Relaxed point defects in ScInTe3 (Cmc21)

Each is one defect in a periodic cell, named by the atoms that it adds and removes. Nearby atoms may have rearranged, and its site needn't be the most stable one. Unless it was free, the lattice is the bulk crystal's, which may come from another functional.

Ta in place of one Sc atom (In10Sc9TaTe30, charge -1, atomic moments summing to 0.7 μB), loosely relaxed in r2SCAN+rVV10:
50
Lattice="8.5618 0 -7.0651 6.4213 10.9147 0 6.4213 -10.9147 7.0651" pbc="T T T"
In 12.843 8.28 -6.484
Te 10.602 2.262 -5.746
Te 8.587 -1.288 -5.295
Te 12.826 5.831 -5.055
Sc 12.866 -3.688 -3.481
Sc 10.71 7.243 -3.508
Sc 14.988 7.256 -3.518
In 14.982 2.613 -3.01
In 6.394 2.664 -3.005
In 10.693 2.686 -2.993
Te 6.434 -2.255 -2.128
Te 10.717 -2.278 -2.116
Te 15 -2.262 -2.114
Te 8.556 8.639 -2.13
Te 4.247 1.315 -1.78
Te 8.542 1.315 -1.793
Te 12.836 1.279 -1.813
Te 17.171 1.311 -1.832
Te 12.925 -5.844 -1.466
Te 6.394 5.092 -1.485
Te 10.715 5.109 -1.482
Te 14.997 5.07 -1.55
Sc 10.728 -7.279 -0.07
Sc 4.259 3.63 -0.016
Sc 8.564 3.633 -0.021
Sc 12.853 3.607 -0.035
Ta 14.98 -7.26 0.055
In 6.436 -2.656 0.585
In 10.715 -2.647 0.601
In 15.003 -2.609 0.612
In 8.587 8.247 0.586
Te 10.695 2.178 1.238
Te 12.927 -8.646 1.3
Te 6.403 2.216 1.336
Te 15.029 2.191 1.26
Te 4.296 -1.304 1.801
Te 8.57 -1.315 1.816
Te 12.848 -1.279 1.818
Te 17.153 -1.255 1.813
Te 6.421 -5.11 2.009
Te 10.703 -5.114 2.011
Te 14.985 -5.103 1.982
Te 8.565 5.81 2.041
Sc 8.555 -3.71 3.581
Sc 12.839 -3.693 3.558
In 8.562 -8.231 3.981
In 10.712 2.707 3.953
Te 10.697 -2.273 4.929
Te 12.839 1.462 5.323
Te 8.495 -5.856 5.608

Ta in place of one Sc atom (In10Sc9TaTe30, charge +1, atomic moments summing to 0.7 μB), relaxed in r2SCAN+rVV10:
50
Lattice="8.5618 0 -7.0651 6.4213 10.9147 0 6.4213 -10.9147 7.0651" pbc="T T T"
In 12.858 8.297 -6.498
Te 10.592 2.273 -5.703
Te 8.587 -1.263 -5.302
Te 12.842 5.839 -5.073
Sc 10.726 7.263 -3.532
Sc 14.994 7.279 -3.541
In 14.974 2.611 -2.973
In 6.422 2.621 -2.914
In 10.675 2.637 -2.945
Te 8.563 8.632 -2.157
Te 6.434 -2.258 -2.144
Te 10.719 -2.277 -2.131
Te 14.995 -2.247 -2.148
Te 4.261 1.271 -1.754
Te 12.824 1.261 -1.787
Te 17.131 1.271 -1.755
Te 8.563 1.255 -1.737
Te 15.004 5.068 -1.552
Te 12.929 -5.855 -1.501
Te 6.404 5.08 -1.516
Te 10.699 5.081 -1.53
Sc 10.706 -7.256 -0.041
Sc 8.559 3.647 0.015
Sc 12.851 3.642 -0.02
Sc 4.274 3.655 -0.01
Ta 14.95 -7.252 0.061
In 6.43 -2.611 0.575
In 10.708 -2.637 0.585
In 15.01 -2.556 0.57
In 8.587 8.283 0.565
Te 15.01 2.218 1.342
Te 12.941 -8.622 1.387
Te 6.395 2.233 1.377
Te 10.709 2.213 1.355
Te 4.287 -1.25 1.779
Te 8.577 -1.277 1.793
Te 12.849 -1.269 1.79
Te 17.161 -1.25 1.801
Te 14.974 -5.076 1.938
Te 6.412 -5.081 1.99
Te 10.693 -5.106 2.008
Te 8.573 5.834 2.016
Sc 8.552 -3.657 3.534
Sc 12.825 -3.655 3.533
Sc 4.296 -3.626 3.526
In 8.576 -8.28 4.05
In 10.668 2.63 4.059
Te 10.696 -2.267 4.915
Te 12.841 1.399 5.378
Te 8.465 -5.875 5.573

Ta in place of one Sc atom (In20Sc19TaTe60, charge +2), relaxed in r2SCAN+rVV10:
100
Lattice="0 0 14.1302 -10.7022 -10.9147 0 10.7022 -10.9147 0" pbc="T T T"
Sc 2.128 -7.264 -0.001
Ta -0.022 -18.176 0.054
In -4.29 -13.493 0.561
In -0.002 -13.459 0.551
In 4.288 -13.497 0.562
In -2.14 -2.593 0.557
In 2.138 -2.593 0.556
Te -2.053 -19.456 1.387
Te 2.037 -19.45 1.368
Te -4.315 -8.658 1.375
Te -0.004 -8.662 1.377
Te 4.308 -8.657 1.375
Te -6.43 -12.166 1.794
Te -2.146 -12.181 1.809
Te 2.142 -12.181 1.806
Te 6.425 -12.168 1.797
Te -0.002 -1.243 1.784
Te -0.01 -16.014 1.903
Te -4.284 -15.967 1.98
Te 4.277 -15.969 1.984
Te -2.143 -5.047 1.98
Te 2.138 -5.047 1.981
Sc -6.444 -14.55 3.536
Sc -2.184 -14.556 3.542
Sc 2.175 -14.555 3.54
Sc 6.438 -14.552 3.538
Sc -0.003 -3.638 3.533
In -4.272 -8.295 4.102
In -0.01 -8.309 4.101
In 4.25 -8.295 4.101
In -2.149 -19.229 4.184
In 2.125 -19.232 4.166
Te -4.29 -13.156 4.913
Te -0.004 -13.196 4.888
Te 4.281 -13.158 4.914
Te -2.14 -2.232 4.913
Te 2.132 -2.23 4.912
Te -0.008 -20.601 5.337
Te -6.428 -9.66 5.307
Te -2.151 -9.656 5.322
Te 2.131 -9.657 5.324
Te 6.399 -9.663 5.311
Te -2.145 -16.756 5.531
Te 2.129 -16.76 5.521
Te -4.286 -5.842 5.526
Te -0.005 -5.846 5.516
Te 4.273 -5.842 5.525
Sc -0.006 -18.169 7.07
Sc -6.402 -7.258 7.065
Sc -2.138 -7.264 7.059
Sc 2.125 -7.264 7.06
Sc 6.382 -7.258 7.069
In -4.274 -13.521 7.637
In -0.001 -13.53 7.622
In 4.27 -13.522 7.639
In -2.146 -2.599 7.633
In 2.146 -2.598 7.633
Te -2.145 -19.597 8.423
Te 2.128 -19.594 8.428
Te -4.289 -8.678 8.432
Te -0.007 -8.667 8.439
Te 4.273 -8.681 8.436
Te -6.411 -12.164 8.843
Te -2.132 -12.176 8.84
Te 2.127 -12.177 8.844
Te 6.407 -12.167 8.843
Te -0.001 -1.257 8.849
Te -4.27 -15.984 9.073
Te -0.002 -15.988 9.071
Te 4.263 -15.985 9.073
Te -2.142 -5.058 9.055
Te 2.138 -5.056 9.054
Sc -6.435 -14.538 10.574
Sc -2.138 -14.536 10.572
Sc 2.131 -14.541 10.58
Sc 6.431 -14.54 10.575
Sc -0.002 -3.635 10.592
In -2.204 -19.259 11.136
In 2.177 -19.229 11.14
In -4.281 -8.314 11.154
In -0.013 -8.306 11.16
In 4.254 -8.321 11.158
Te -4.276 -13.169 11.968
Te -0.007 -13.152 11.967
Te 4.271 -13.17 11.969
Te -2.142 -2.216 11.968
Te 2.138 -2.216 11.967
Te -2.154 -9.65 12.39
Te 2.127 -9.652 12.395
Te 6.405 -9.651 12.433
Te -6.431 -9.643 12.423
Te -0.007 -20.455 12.493
Te -2.026 -16.802 12.622
Te 2.017 -16.791 12.641
Te -4.291 -5.842 12.566
Te -0.002 -5.847 12.585
Te 4.286 -5.846 12.565
Sc -2.137 -7.264 14.127
Sc -6.376 -7.218 14.096
Sc 6.368 -7.218 14.098

Ta in place of one Sc atom (In10Sc9TaTe30, charge +2), relaxed in HSE06:
50
Lattice="8.5618 0 -7.0651 6.4213 10.9147 0 6.4213 -10.9147 7.0651" pbc="T T T"
In 12.867 8.295 -6.511
Te 10.584 2.381 -5.704
Te 8.596 -1.303 -5.301
Te 12.841 5.846 -5.08
Sc 10.752 7.251 -3.516
Sc 15 7.264 -3.54
In 14.964 2.62 -2.982
In 6.431 2.603 -2.88
In 10.666 2.601 -2.916
Te 6.442 -2.272 -2.155
Te 14.998 -2.27 -2.171
Te 8.572 8.589 -2.173
Te 10.723 -2.302 -2.139
Te 4.244 1.299 -1.755
Te 12.827 1.288 -1.766
Te 8.558 1.254 -1.711
Te 17.105 1.3 -1.716
Te 10.683 5.048 -1.552
Te 15.002 5.059 -1.557
Te 12.962 -5.891 -1.495
Te 6.428 5.066 -1.536
Sc 10.685 -7.218 -0.035
Sc 4.301 3.694 -0.018
Sc 8.563 3.655 0.042
Sc 12.856 3.675 -0.014
Ta 14.965 -7.232 0.061
In 15.008 -2.55 0.535
In 8.593 8.274 0.549
In 6.432 -2.597 0.562
In 10.701 -2.633 0.572
Te 12.953 -8.52 1.398
Te 6.392 2.248 1.371
Te 10.736 2.231 1.37
Te 15.002 2.237 1.355
Te 4.283 -1.279 1.779
Te 8.579 -1.297 1.798
Te 12.853 -1.312 1.784
Te 17.157 -1.305 1.798
Te 14.976 -5.094 1.884
Te 6.407 -5.056 1.978
Te 10.697 -5.091 2.01
Te 8.58 5.844 2.017
Sc 8.546 -3.659 3.51
Sc 12.813 -3.657 3.532
Sc 4.293 -3.632 3.516
In 8.555 -8.286 4.055
In 10.645 2.592 4.069
Te 10.689 -2.291 4.905
Te 12.827 1.409 5.438
Te 8.442 -5.885 5.586

Ta in place of one Sc atom (In10Sc9TaTe30, charge +1, atomic moments summing to 0.7 μB), relaxed in HSE06:
50
Lattice="8.5618 0 -7.0651 6.4213 10.9147 0 6.4213 -10.9147 7.0651" pbc="T T T"
In 12.863 8.292 -6.507
Te 10.583 2.312 -5.714
Te 8.589 -1.306 -5.288
Te 12.845 5.851 -5.073
Sc 10.726 7.24 -3.529
Sc 14.996 7.257 -3.531
In 10.678 2.642 -2.96
In 14.968 2.615 -2.983
In 6.424 2.628 -2.929
Te 6.434 -2.284 -2.152
Te 14.999 -2.269 -2.156
Te 8.569 8.601 -2.163
Te 10.721 -2.3 -2.137
Te 4.263 1.316 -1.75
Te 12.821 1.302 -1.771
Te 8.566 1.299 -1.733
Te 17.121 1.312 -1.739
Te 15.006 5.052 -1.551
Te 12.941 -5.872 -1.493
Te 6.407 5.064 -1.517
Te 10.691 5.061 -1.532
Sc 10.708 -7.231 -0.031
Sc 4.266 3.681 -0.007
Sc 8.556 3.664 0.025
Sc 12.851 3.667 -0.014
Ta 14.947 -7.228 0.066
In 6.437 -2.615 0.563
In 10.707 -2.638 0.575
In 15.005 -2.566 0.557
In 8.586 8.277 0.554
Te 15.009 2.246 1.337
Te 12.947 -8.591 1.376
Te 10.714 2.241 1.352
Te 6.388 2.258 1.369
Te 4.292 -1.304 1.788
Te 8.579 -1.315 1.806
Te 12.848 -1.312 1.799
Te 17.158 -1.299 1.802
Te 14.979 -5.072 1.935
Te 6.411 -5.063 1.99
Te 10.694 -5.088 2.009
Te 8.575 5.85 2.016
Sc 4.299 -3.651 3.538
Sc 8.551 -3.677 3.541
Sc 12.831 -3.681 3.535
In 8.575 -8.273 4.043
In 10.664 2.636 4.057
Te 10.7 -2.297 4.908
Te 12.84 1.45 5.39
Te 8.444 -5.891 5.578

Ta in place of one Sc atom (In10Sc9TaTe30, atomic moments summing to 1.4 μB), relaxed in HSE06:
50
Lattice="8.5618 0 -7.0651 6.4213 10.9147 0 6.4213 -10.9147 7.0651" pbc="T T T"
In 12.852 8.292 -6.498
Te 10.624 2.304 -5.701
Te 8.587 -1.314 -5.279
Te 12.835 5.853 -5.068
Sc 12.859 -3.683 -3.498
Sc 10.707 7.237 -3.528
Sc 14.989 7.249 -3.523
In 6.406 2.642 -2.975
In 14.973 2.617 -2.995
In 10.682 2.652 -2.97
Te 6.427 -2.287 -2.145
Te 10.714 -2.297 -2.131
Te 14.995 -2.282 -2.133
Te 8.565 8.613 -2.148
Te 4.261 1.327 -1.759
Te 8.546 1.317 -1.752
Te 12.831 1.308 -1.775
Te 17.136 1.323 -1.778
Te 14.99 5.051 -1.552
Te 12.938 -5.879 -1.495
Te 6.407 5.066 -1.514
Te 10.702 5.073 -1.514
Sc 10.725 -7.237 -0.043
Sc 4.255 3.674 -0.016
Sc 8.558 3.66 0
Sc 12.848 3.653 -0.016
Ta 14.98 -7.231 0.089
In 6.437 -2.628 0.568
In 10.709 -2.631 0.585
In 15 -2.594 0.587
In 8.584 8.27 0.568
Te 10.703 2.238 1.321
Te 15.017 2.251 1.321
Te 12.91 -8.596 1.355
Te 6.393 2.265 1.356
Te 4.295 -1.324 1.805
Te 8.572 -1.325 1.819
Te 12.846 -1.302 1.812
Te 17.155 -1.289 1.812
Te 6.42 -5.068 1.998
Te 10.697 -5.081 2.005
Te 14.982 -5.066 1.964
Te 8.565 5.842 2.019
Sc 12.842 -3.686 3.539
Sc 8.556 -3.693 3.568
In 8.563 -8.255 4.033
In 10.689 2.664 4.027
Te 10.706 -2.294 4.917
Te 12.835 1.471 5.348
Te 8.469 -5.882 5.575

Ta in place of one Sc atom (In10Sc9TaTe30, charge -1, atomic moments summing to 0.7 μB), loosely relaxed in HSE06:
50
Lattice="8.5618 0 -7.0651 6.4213 10.9147 0 6.4213 -10.9147 7.0651" pbc="T T T"
In 12.85 8.275 -6.492
Te 10.62 2.292 -5.751
Te 8.589 -1.33 -5.274
Te 12.829 5.844 -5.057
Sc 12.864 -3.715 -3.472
Sc 10.705 7.216 -3.506
Sc 14.99 7.229 -3.509
In 14.982 2.617 -3.023
In 6.395 2.668 -3.017
In 10.688 2.689 -3.007
Te 6.43 -2.289 -2.138
Te 10.718 -2.299 -2.125
Te 14.999 -2.292 -2.123
Te 8.564 8.614 -2.139
Te 12.832 1.324 -1.803
Te 17.156 1.344 -1.807
Te 4.258 1.35 -1.769
Te 8.544 1.355 -1.778
Te 12.953 -5.876 -1.471
Te 6.401 5.078 -1.485
Te 10.711 5.092 -1.486
Te 14.992 5.051 -1.549
Sc 10.733 -7.255 -0.065
Sc 12.849 3.631 -0.033
Sc 4.249 3.657 -0.024
Sc 8.562 3.651 -0.018
Ta 14.982 -7.234 0.087
In 6.442 -2.657 0.575
In 10.713 -2.652 0.591
In 15.001 -2.619 0.599
In 8.586 8.244 0.575
Te 10.697 2.207 1.231
Te 12.914 -8.611 1.296
Te 15.026 2.231 1.251
Te 6.394 2.254 1.319
Te 4.299 -1.353 1.815
Te 8.574 -1.351 1.831
Te 12.846 -1.324 1.824
Te 17.154 -1.307 1.822
Te 6.423 -5.091 2.011
Te 10.702 -5.097 2.011
Te 14.984 -5.081 1.981
Te 8.566 5.827 2.033
Sc 8.56 -3.727 3.589
Sc 12.846 -3.716 3.561
In 8.57 -8.231 3.978
In 10.696 2.699 3.952
Te 10.706 -2.301 4.923
Te 6.415 -9.376 5.33
Te 8.46 -5.878 5.6

Ti in place of one Sc atom (In10Sc9Te30Ti, charge -1), relaxed in r2SCAN+rVV10:
50
Lattice="8.5618 0 -7.0651 6.4213 10.9147 0 6.4213 -10.9147 7.0651" pbc="T T T"
In 12.849 8.271 -6.468
Te 10.585 2.26 -5.756
Te 8.581 -1.291 -5.268
Te 12.828 5.822 -5.046
Sc 12.854 -3.699 -3.468
Sc 10.696 7.23 -3.503
Sc 14.978 7.243 -3.5
In 6.406 2.643 -3.007
In 14.984 2.606 -2.989
In 10.684 2.657 -3.01
Te 6.421 -2.273 -2.112
Te 10.707 -2.29 -2.102
Te 14.993 -2.268 -2.106
Te 8.558 8.64 -2.117
Te 4.262 1.297 -1.768
Te 8.549 1.299 -1.773
Te 12.827 1.276 -1.802
Te 17.158 1.295 -1.789
Te 6.399 5.069 -1.483
Te 10.709 5.083 -1.495
Te 14.997 5.057 -1.528
Te 12.916 -5.852 -1.449
Sc 10.73 -7.294 -0.025
Ti 14.965 -7.262 0.031
Sc 4.254 3.617 0.001
Sc 8.565 3.627 -0.005
Sc 12.841 3.607 -0.02
In 6.426 -2.661 0.604
In 10.708 -2.658 0.616
In 14.995 -2.634 0.612
In 8.579 8.255 0.599
Te 12.948 -8.654 1.303
Te 10.692 2.175 1.276
Te 15.005 2.199 1.301
Te 6.404 2.214 1.355
Te 4.29 -1.304 1.822
Te 8.565 -1.32 1.829
Te 12.85 -1.295 1.824
Te 17.142 -1.276 1.813
Te 6.414 -5.117 2.026
Te 10.698 -5.119 2.031
Te 14.979 -5.111 1.991
Te 8.559 5.81 2.042
Sc 8.555 -3.717 3.596
Sc 12.849 -3.703 3.573
In 8.554 -8.263 4.03
In 10.697 2.692 3.998
Te 10.701 -2.287 4.946
Te 12.825 1.447 5.363
Te 8.485 -5.871 5.609

Ti in place of one Sc atom (In10Sc9Te30Ti, atomic moments summing to 0.9 μB), relaxed in r2SCAN+rVV10:
50
Lattice="8.5618 0 -7.0651 6.4213 10.9147 0 6.4213 -10.9147 7.0651" pbc="T T T"
In 12.856 8.308 -6.497
Te 10.616 2.278 -5.712
Te 8.583 -1.263 -5.287
Te 12.841 5.848 -5.079
Sc 12.852 -3.654 -3.52
Sc 10.703 7.253 -3.539
Sc 14.988 7.268 -3.534
In 6.416 2.627 -2.969
In 10.682 2.625 -2.982
In 14.973 2.606 -2.968
Te 6.427 -2.268 -2.144
Te 10.712 -2.273 -2.134
Te 14.99 -2.256 -2.138
Te 8.564 8.644 -2.147
Te 4.27 1.279 -1.772
Te 8.553 1.273 -1.75
Te 12.824 1.267 -1.772
Te 17.127 1.269 -1.757
Te 12.903 -5.858 -1.517
Te 6.406 5.072 -1.528
Te 10.702 5.069 -1.534
Te 14.998 5.061 -1.546
Sc 10.728 -7.264 -0.018
Ti 14.973 -7.233 0.026
Sc 4.258 3.648 -0.009
Sc 8.559 3.646 0.003
Sc 12.845 3.639 -0.009
In 6.43 -2.608 0.575
In 10.716 -2.618 0.585
In 15.005 -2.594 0.582
In 8.582 8.293 0.572
Te 12.929 -8.625 1.364
Te 6.4 2.244 1.38
Te 10.7 2.231 1.371
Te 15.004 2.243 1.369
Te 4.29 -1.259 1.792
Te 8.575 -1.273 1.793
Te 12.857 -1.26 1.795
Te 17.151 -1.251 1.797
Te 6.417 -5.071 1.988
Te 10.694 -5.082 2
Te 14.981 -5.075 1.962
Te 8.563 5.839 2.006
Sc 8.559 -3.662 3.547
Sc 12.849 -3.661 3.528
In 8.544 -8.286 4.083
In 10.695 2.621 4.085
Te 10.71 -2.266 4.914
Te 12.836 1.356 5.374
Te 8.498 -5.859 5.557

Ti in place of one Sc atom (In20Sc19Te60Ti, charge +1), relaxed in r2SCAN+rVV10:
100
Lattice="0 0 14.1302 -10.7022 -10.9147 0 10.7022 -10.9147 0" pbc="T T T"
Ti -0.007 -18.155 0.032
In -4.283 -13.498 0.566
In 0.001 -13.496 0.56
In 4.288 -13.496 0.566
In -2.137 -2.594 0.559
In 2.141 -2.595 0.56
Te 2.037 -19.467 1.349
Te -2.045 -19.465 1.356
Te -0.005 -8.656 1.375
Te -4.314 -8.647 1.373
Te 4.304 -8.65 1.375
Te -6.427 -12.166 1.793
Te -2.139 -12.178 1.8
Te 2.139 -12.178 1.799
Te 6.43 -12.166 1.795
Te 0.002 -1.251 1.788
Te -0.003 -16.009 1.923
Te -4.286 -15.966 1.982
Te 4.284 -15.965 1.982
Te 2.139 -5.05 1.985
Te -2.143 -5.049 1.983
Sc -6.432 -14.552 3.535
Sc -2.156 -14.564 3.524
Sc 2.153 -14.564 3.524
Sc 6.43 -14.552 3.536
Sc -0.002 -3.641 3.531
In -2.138 -19.215 4.123
In 2.12 -19.219 4.116
In -4.282 -8.298 4.099
In -0.007 -8.309 4.099
In 4.265 -8.299 4.1
Te -4.279 -13.163 4.912
Te -0.002 -13.184 4.894
Te 4.276 -13.164 4.912
Te -2.139 -2.238 4.913
Te 2.135 -2.239 4.913
Te -0.007 -20.579 5.327
Te -2.151 -9.651 5.319
Te 2.136 -9.653 5.322
Te 6.421 -9.651 5.303
Te -6.439 -9.65 5.3
Te -2.141 -16.758 5.527
Te 2.133 -16.761 5.521
Te -4.286 -5.843 5.525
Te -0.003 -5.847 5.517
Te 4.279 -5.844 5.527
Sc -0.003 -18.175 7.066
Sc -6.416 -7.261 7.061
Sc -2.141 -7.262 7.059
Sc 2.133 -7.263 7.06
Sc 6.408 -7.263 7.066
In -4.271 -13.525 7.636
In 0.001 -13.528 7.625
In 4.273 -13.523 7.636
In -2.142 -2.598 7.635
In 2.147 -2.599 7.635
Te -2.139 -19.587 8.44
Te 2.133 -19.586 8.439
Te -4.287 -8.668 8.432
Te -0.005 -8.66 8.44
Te 4.278 -8.671 8.435
Te -6.409 -12.172 8.847
Te 6.412 -12.172 8.848
Te -2.133 -12.186 8.854
Te 2.133 -12.184 8.854
Te 0.002 -1.258 8.852
Te -4.272 -15.985 9.074
Te -0.002 -15.983 9.064
Te 4.268 -15.982 9.07
Te -2.14 -5.057 9.056
Te 2.138 -5.058 9.057
Sc -2.135 -14.558 10.601
Sc 2.13 -14.557 10.601
Sc -6.429 -14.547 10.585
Sc 6.426 -14.547 10.584
Sc -0.001 -3.638 10.596
In -2.167 -19.231 11.158
In 2.145 -19.215 11.156
In -4.287 -8.31 11.155
In -0.011 -8.307 11.163
In 4.266 -8.313 11.158
Te -4.278 -13.166 11.973
Te 4.274 -13.166 11.973
Te -0.004 -13.148 11.975
Te -2.141 -2.224 11.969
Te 2.138 -2.224 11.97
Te -6.436 -9.637 12.402
Te -2.154 -9.648 12.389
Te 2.132 -9.649 12.391
Te 6.415 -9.644 12.408
Te -0.006 -20.461 12.502
Te -2.048 -16.787 12.633
Te 2.041 -16.779 12.636
Te -4.293 -5.843 12.572
Te -0.004 -5.847 12.586
Te 4.286 -5.846 12.573
Sc -2.146 -7.261 14.126
Sc 2.136 -7.263 14.128
Sc -6.418 -7.228 14.102
Sc 6.407 -7.231 14.103

Ti in place of one Sc atom (In10Sc9Te30Ti, charge +1), relaxed in HSE06:
50
Lattice="8.5618 0 -7.0651 6.4213 10.9147 0 6.4213 -10.9147 7.0651" pbc="T T T"
In 12.863 8.302 -6.507
Te 10.583 2.359 -5.729
Te 8.591 -1.303 -5.289
Te 12.849 5.853 -5.082
Sc 10.728 7.234 -3.53
Sc 14.994 7.255 -3.531
In 10.666 2.615 -2.968
In 14.969 2.618 -2.982
In 6.435 2.624 -2.947
Te 6.429 -2.285 -2.153
Te 14.995 -2.268 -2.159
Te 8.573 8.599 -2.167
Te 10.721 -2.306 -2.135
Te 4.269 1.315 -1.773
Te 12.819 1.301 -1.777
Te 8.555 1.281 -1.732
Te 17.112 1.304 -1.73
Te 12.936 -5.885 -1.483
Te 10.691 5.044 -1.546
Te 6.42 5.06 -1.536
Te 14.996 5.052 -1.549
Sc 10.702 -7.23 -0.017
Ti 14.975 -7.207 0.04
Sc 4.275 3.686 -0.015
Sc 8.559 3.656 0.025
Sc 12.849 3.666 -0.007
In 15.005 -2.594 0.548
In 6.432 -2.603 0.563
In 10.706 -2.625 0.579
In 8.587 8.281 0.555
Te 12.959 -8.537 1.359
Te 10.719 2.248 1.383
Te 6.392 2.258 1.37
Te 14.996 2.251 1.37
Te 4.286 -1.297 1.794
Te 8.575 -1.303 1.803
Te 12.861 -1.312 1.789
Te 17.148 -1.306 1.797
Te 14.983 -5.092 1.914
Te 6.414 -5.056 1.98
Te 10.688 -5.079 2.01
Te 8.573 5.847 2.012
Sc 4.297 -3.663 3.54
Sc 8.549 -3.671 3.536
Sc 12.836 -3.676 3.525
In 8.546 -8.282 4.075
In 10.67 2.613 4.089
Te 10.706 -2.297 4.906
Te 12.831 1.427 5.455
Te 8.459 -5.881 5.579

Ti in place of one Sc atom (In10Sc9Te30Ti, charge -1), relaxed in HSE06:
50
Lattice="8.5618 0 -7.0651 6.4213 10.9147 0 6.4213 -10.9147 7.0651" pbc="T T T"
In 12.851 8.272 -6.481
Te 10.603 2.297 -5.725
Te 8.578 -1.332 -5.249
Te 12.829 5.838 -5.044
Sc 12.852 -3.719 -3.46
Sc 10.681 7.214 -3.51
Sc 14.983 7.221 -3.494
In 6.389 2.643 -3.022
In 14.98 2.606 -2.992
In 10.689 2.655 -3.013
Te 6.419 -2.307 -2.126
Te 10.707 -2.305 -2.111
Te 14.992 -2.295 -2.11
Te 8.561 8.622 -2.119
Te 4.265 1.326 -1.753
Te 8.544 1.343 -1.778
Te 12.827 1.299 -1.797
Te 17.145 1.329 -1.775
Te 12.903 -5.871 -1.481
Te 6.395 5.049 -1.493
Te 14.998 5.036 -1.53
Te 10.706 5.065 -1.506
Sc 10.747 -7.272 -0.012
Ti 14.96 -7.237 0.039
Sc 4.236 3.639 0.004
Sc 8.558 3.648 -0.006
Sc 12.842 3.622 -0.018
In 6.432 -2.659 0.59
In 10.715 -2.659 0.605
In 14.993 -2.645 0.611
In 8.577 8.257 0.592
Te 12.928 -8.637 1.32
Te 10.685 2.216 1.29
Te 15.018 2.236 1.307
Te 6.4 2.251 1.358
Te 4.295 -1.353 1.832
Te 8.572 -1.359 1.839
Te 12.847 -1.327 1.835
Te 17.147 -1.314 1.822
Te 6.415 -5.098 2.019
Te 10.7 -5.098 2.03
Te 14.977 -5.092 1.995
Te 8.561 5.825 2.033
Sc 8.56 -3.73 3.605
Sc 12.862 -3.72 3.568
In 8.55 -8.267 4.033
In 10.704 2.682 4.012
Te 10.715 -2.31 4.934
Te 12.831 1.476 5.351
Te 8.488 -5.888 5.581

W in place of one In atom (In9Sc10Te30W, charge +3), loosely relaxed in r2SCAN+rVV10:
50
Lattice="8.5618 0 -7.0651 6.4213 10.9147 0 6.4213 -10.9147 7.0651" pbc="T T T"
In 13.059 8.242 -6.589
Te 10.695 2.329 -5.69
Te 8.561 -1.184 -5.242
Te 12.791 5.899 -5.095
Sc 14.972 7.284 -3.515
Sc 10.737 7.266 -3.395
In 6.411 2.537 -2.974
In 10.692 2.529 -2.954
In 14.973 2.664 -2.977
Te 6.423 -2.19 -2.15
Te 10.732 -2.2 -2.146
Te 8.587 8.649 -2.081
Te 17.081 1.244 -1.78
Te 14.976 -2.542 -1.672
Te 4.268 1.246 -1.734
Te 8.549 1.216 -1.738
Te 12.882 1.261 -1.75
Te 12.842 -5.901 -1.592
Te 6.462 5.042 -1.6
Te 10.694 5.031 -1.576
Te 14.975 5.109 -1.521
Sc 14.973 -7.397 -0.132
Sc 10.69 -7.297 -0.054
Sc 4.29 3.646 -0.021
Sc 8.575 3.605 -0.027
Sc 12.858 3.65 -0.002
In 10.549 -2.677 0.527
In 6.386 -2.524 0.595
In 8.607 8.395 0.659
W 15.004 -2.505 0.844
Te 10.722 2.226 1.344
Te 12.843 -8.638 1.36
Te 6.419 2.276 1.376
Te 14.991 2.263 1.367
Te 17.082 -1.264 1.668
Te 12.928 -1.249 1.666
Te 14.997 -4.884 1.827
Te 4.321 -1.206 1.945
Te 8.554 -1.243 1.881
Te 10.806 -5.059 1.991
Te 6.416 -4.996 2.014
Te 8.493 5.866 1.955
Sc 4.16 -3.741 3.472
Sc 8.668 -3.746 3.459
Sc 12.841 -3.635 3.665
In 8.565 -8.337 4.08
In 10.674 2.545 4.061
Te 10.681 -2.163 4.862
Te 12.842 1.187 5.247
Te 8.558 -5.868 5.488

W in place of one In atom (In9Sc10Te30W, charge +1, atomic moments summing to 1.7 μB), loosely relaxed in r2SCAN+rVV10:
50
Lattice="8.5618 0 -7.0651 6.4213 10.9147 0 6.4213 -10.9147 7.0651" pbc="T T T"
In 12.921 8.266 -6.553
Te 10.707 2.28 -5.689
Te 8.55 -1.234 -5.265
Te 12.832 5.859 -5.098
Sc 12.795 -3.666 -3.521
Sc 10.696 7.266 -3.53
Sc 14.964 7.276 -3.522
In 6.418 2.579 -2.973
In 10.692 2.58 -2.959
In 14.968 2.639 -2.969
Te 6.404 -2.236 -2.158
Te 10.694 -2.239 -2.124
Te 8.59 8.66 -2.118
Te 15.002 -2.421 -1.832
Te 17.087 1.239 -1.766
Te 4.287 1.239 -1.749
Te 8.553 1.252 -1.737
Te 12.855 1.276 -1.739
Te 12.83 -5.89 -1.562
Te 6.445 5.058 -1.579
Te 10.699 5.062 -1.569
Te 14.982 5.088 -1.531
Sc 14.983 -7.336 -0.066
Sc 10.695 -7.291 -0.027
Sc 4.301 3.638 -0.024
Sc 8.573 3.655 -0.012
Sc 12.843 3.677 0.007
In 10.659 -2.64 0.583
In 6.417 -2.542 0.58
In 8.59 8.357 0.615
W 14.984 -2.65 0.76
Te 12.843 -8.667 1.366
Te 6.435 2.265 1.379
Te 10.712 2.255 1.365
Te 14.979 2.267 1.378
Te 12.954 -1.26 1.674
Te 17.045 -1.299 1.666
Te 14.985 -5.024 1.942
Te 4.311 -1.224 1.884
Te 8.57 -1.243 1.854
Te 10.73 -5.072 2.004
Te 6.415 -5.003 2.015
Te 8.547 5.875 1.993
Sc 8.611 -3.677 3.523
Sc 12.871 -3.639 3.546
In 8.577 -8.326 4.095
In 10.668 2.575 4.085
Te 10.735 -2.203 4.867
Te 12.837 1.229 5.269
Te 8.572 -5.877 5.505
